Relaxed structures: F-43m BN(110) on P-43m Cu3TaS4(110)

9 cells of BN(110) on 2 of Cu3TaS4(110), with [1-1-4] along [1-10]; the film is strained by +0.6% and +0.6% in the plane and +0.0% along its normal. The learned potential PET-MAD placed the film on the substrate, for up to three pairs of terminations. DFT then relaxed up to 6 Å on each side of the interface, with the rest of the substrate held and the rest of the film rigid, and the same atoms of each slab alone.

The interface (B99Cu30N99S40Ta10), relaxed in r2SCAN+rVV10:
278
Lattice="0 7.7047 0 -10.8961 0 0 0 0 48" pbc="T T F"
S -6.725 4.212 7.218
S -1.277 4.212 7.218
Cu -7.927 6 7.668
Cu -2.478 6 7.668
Ta -8.155 3.852 9.033
Ta -2.707 3.852 9.033
S -9.53 2.035 9.077
S -4.082 2.035 9.077
Cu -10.88 3.923 9.131
Cu -5.432 3.923 9.131
S -9.494 5.798 9.218
S -4.046 5.798 9.218
S -6.86 3.804 10.949
S -1.412 3.804 10.949
Cu -8.243 1.918 10.993
Cu -2.795 1.918 10.993
Cu -8.118 5.724 11.07
Cu -2.67 5.724 11.07
S -6.843 7.703 11.068
S -1.395 7.703 11.068
Ta -8.172 0 12.948
Cu -5.448 0 12.948
Ta -2.724 0 12.948
Cu 0 0 12.948
S -9.505 1.885 12.948
S -4.057 1.885 12.948
S -9.505 5.819 12.948
S -4.057 5.819 12.948
S -6.839 0 14.833
S -1.391 0 14.833
Cu -8.172 1.926 14.874
Cu -2.724 1.926 14.874
S -6.839 3.852 14.915
S -1.391 3.852 14.915
Cu -8.172 5.779 14.874
Cu -2.724 5.779 14.874
S -9.505 1.967 16.8
S -4.057 1.967 16.8
Ta -8.172 3.852 16.8
Cu -5.448 3.852 16.8
Ta -2.724 3.852 16.8
Cu 0 3.852 16.8
S -9.505 5.738 16.8
S -4.057 5.738 16.8
Cu -8.172 1.926 18.726
Cu -2.724 1.926 18.726
S -6.839 3.852 18.685
S -1.391 3.852 18.685
Cu -8.172 5.779 18.726
Cu -2.724 5.779 18.726
S -6.839 0 18.767
S -1.391 0 18.767
Ta -8.172 0 20.652
Cu -5.448 0 20.652
Ta -2.724 0 20.652
Cu 0 0 20.652
S -9.505 1.885 20.652
S -4.057 1.885 20.652
S -9.505 5.819 20.652
S -4.057 5.819 20.652
Cu -8.163 1.872 22.495
Cu -7.973 5.7 22.506
S -6.8 7.688 22.518
S -1.431 0.054 22.557
S -6.707 3.732 22.578
Cu -2.757 2.006 22.688
S -1.56 4.021 22.693
Cu -2.914 5.891 22.7
S -9.726 2.013 24.227
Cu -10.851 4.041 24.315
Ta -8.194 3.674 24.358
S -9.259 5.76 24.433
Cu -5.413 3.677 24.546
Ta -2.672 4.08 24.719
S -4.171 5.866 24.684
S -3.799 2.08 24.763
S -6.963 3.387 26.241
S -1.036 4.836 26.23
Cu -8.156 5.337 26.301
Cu -2.586 6.445 26.288
N -1.743 7.367 28.039
N -4.137 0.488 28.114
N -6.558 1.298 28.128
N -8.992 2.163 28.11
B -7.527 2.435 28.147
N -0.512 2.976 28.14
N -2.972 3.882 28.107
B -1.468 4.133 28.087
N -5.355 4.808 28.143
N -7.767 5.704 28.141
N -10.187 6.52 28.116
B -2.723 0.73 28.327
B -5.144 1.53 28.316
B -9.989 3.197 28.302
B -3.917 4.964 28.31
B -0.281 7.562 28.311
B -6.304 5.87 28.361
B -8.773 6.759 28.357
B -6.882 0.449 29.343
B -9.308 1.298 29.33
B -0.838 2.136 29.337
N -4.775 2.591 29.34
B -3.267 3.005 29.319
N -7.192 3.45 29.326
B -5.694 3.85 29.326
N -9.61 4.297 29.32
B -8.111 4.692 29.339
N -1.129 5.153 29.315
B -10.532 5.556 29.313
N -3.54 6.019 29.344
B -2.041 6.4 29.334
B -4.457 7.279 29.341
N -8.391 0.046 29.377
N -10.827 0.865 29.366
N -2.349 1.735 29.36
N -5.963 6.886 29.376
B -7.497 2.578 30.643
B -1.441 4.285 30.633
N -7.798 5.57 30.648
N -1.739 7.28 30.64
N -4.162 0.436 30.658
B -2.654 0.86 30.667
N -6.585 1.298 30.662
B -5.078 1.721 30.663
N -9.011 2.152 30.655
N -0.536 3.001 30.657
B -9.925 3.423 30.663
N -2.957 3.86 30.651
N -5.375 4.713 30.659
B -3.86 5.134 30.666
B -6.279 5.99 30.676
N -10.216 6.419 30.653
B -8.71 6.852 30.673
B -0.226 7.699 30.667
N -8.401 0.01 31.921
B -6.888 0.438 31.921
N -10.822 0.866 31.921
B -9.309 1.294 31.921
N -2.348 1.722 31.921
B -0.834 2.15 31.921
N -4.769 2.578 31.921
B -3.256 3.006 31.921
N -7.19 3.434 31.921
B -5.677 3.862 31.921
N -9.612 4.291 31.921
B -8.098 4.719 31.921
N -1.137 5.147 31.921
B -10.52 5.575 31.921
N -3.558 6.003 31.921
B -2.045 6.431 31.921
N -5.98 6.859 31.921
B -4.466 7.287 31.921
B -0.229 0.01 33.198
N -4.164 0.438 33.198
B -2.65 0.866 33.198
N -6.585 1.294 33.198
B -5.072 1.722 33.198
N -9.006 2.15 33.198
B -7.493 2.578 33.198
N -0.531 3.006 33.198
B -9.914 3.434 33.198
N -2.953 3.862 33.198
B -1.44 4.291 33.198
N -5.374 4.719 33.198
B -3.861 5.147 33.198
N -7.796 5.575 33.198
B -6.282 6.003 33.198
N -10.217 6.431 33.198
B -8.704 6.859 33.198
N -1.742 7.287 33.198
N -8.401 0.01 34.475
B -6.888 0.438 34.475
N -10.822 0.866 34.475
B -9.309 1.294 34.475
N -2.348 1.722 34.475
B -0.834 2.15 34.475
N -4.769 2.578 34.475
B -3.256 3.006 34.475
N -7.19 3.434 34.475
B -5.677 3.862 34.475
N -9.612 4.291 34.475
B -8.098 4.719 34.475
N -1.137 5.147 34.475
B -10.52 5.575 34.475
N -3.558 6.003 34.475
B -2.045 6.431 34.475
N -5.98 6.859 34.475
B -4.466 7.287 34.475
B -0.229 0.01 35.752
N -4.164 0.438 35.752
B -2.65 0.866 35.752
N -6.585 1.294 35.752
B -5.072 1.722 35.752
N -9.006 2.15 35.752
B -7.493 2.578 35.752
N -0.531 3.006 35.752
B -9.914 3.434 35.752
N -2.953 3.862 35.752
B -1.44 4.291 35.752
N -5.374 4.719 35.752
B -3.861 5.147 35.752
N -7.796 5.575 35.752
B -6.282 6.003 35.752
N -10.217 6.431 35.752
B -8.704 6.859 35.752
N -1.742 7.287 35.752
N -8.401 0.01 37.029
B -6.888 0.438 37.029
N -10.822 0.866 37.029
B -9.309 1.294 37.029
N -2.348 1.722 37.029
B -0.834 2.15 37.029
N -4.769 2.578 37.029
B -3.256 3.006 37.029
N -7.19 3.434 37.029
B -5.677 3.862 37.029
N -9.612 4.291 37.029
B -8.098 4.719 37.029
N -1.137 5.147 37.029
B -10.52 5.575 37.029
N -3.558 6.003 37.029
B -2.045 6.431 37.029
N -5.98 6.859 37.029
B -4.466 7.287 37.029
B -0.23 0.006 38.279
N -4.165 0.437 38.294
B -2.651 0.862 38.279
N -6.586 1.293 38.294
B -5.073 1.718 38.279
N -9.007 2.149 38.294
B -7.494 2.574 38.279
N -0.532 3.005 38.294
B -9.915 3.43 38.279
N -2.954 3.861 38.294
B -1.441 4.287 38.279
N -5.375 4.718 38.294
B -3.862 5.143 38.279
N -7.797 5.574 38.294
B -6.283 5.999 38.279
N -10.218 6.43 38.294
B -8.705 6.855 38.279
N -1.743 7.286 38.294
N -8.394 0.032 39.603
B -6.89 0.434 39.62
N -10.816 0.888 39.603
B -9.311 1.29 39.62
N -2.341 1.744 39.603
B -0.836 2.146 39.62
N -4.762 2.6 39.603
B -3.258 3.002 39.62
N -7.184 3.456 39.603
B -5.679 3.859 39.62
N -9.605 4.312 39.603
B -8.1 4.715 39.62
N -1.13 5.168 39.603
B -10.522 5.571 39.62
N -3.551 6.024 39.603
B -2.047 6.427 39.62
N -5.973 6.88 39.603
B -4.468 7.283 39.62
B -2.715 0.687 40.617
B -5.137 1.543 40.617
B -7.558 2.399 40.617
B -9.979 3.255 40.617
B -1.504 4.111 40.617
B -3.926 4.967 40.617
B -6.347 5.823 40.617
B -8.768 6.679 40.617
B -0.294 7.536 40.617
N -4.144 0.497 40.834
N -6.565 1.353 40.834
N -8.986 2.209 40.834
N -0.512 3.065 40.834
N -2.933 3.921 40.834
N -5.354 4.777 40.834
N -7.776 5.634 40.834
N -10.197 6.49 40.834
N -1.722 7.346 40.834
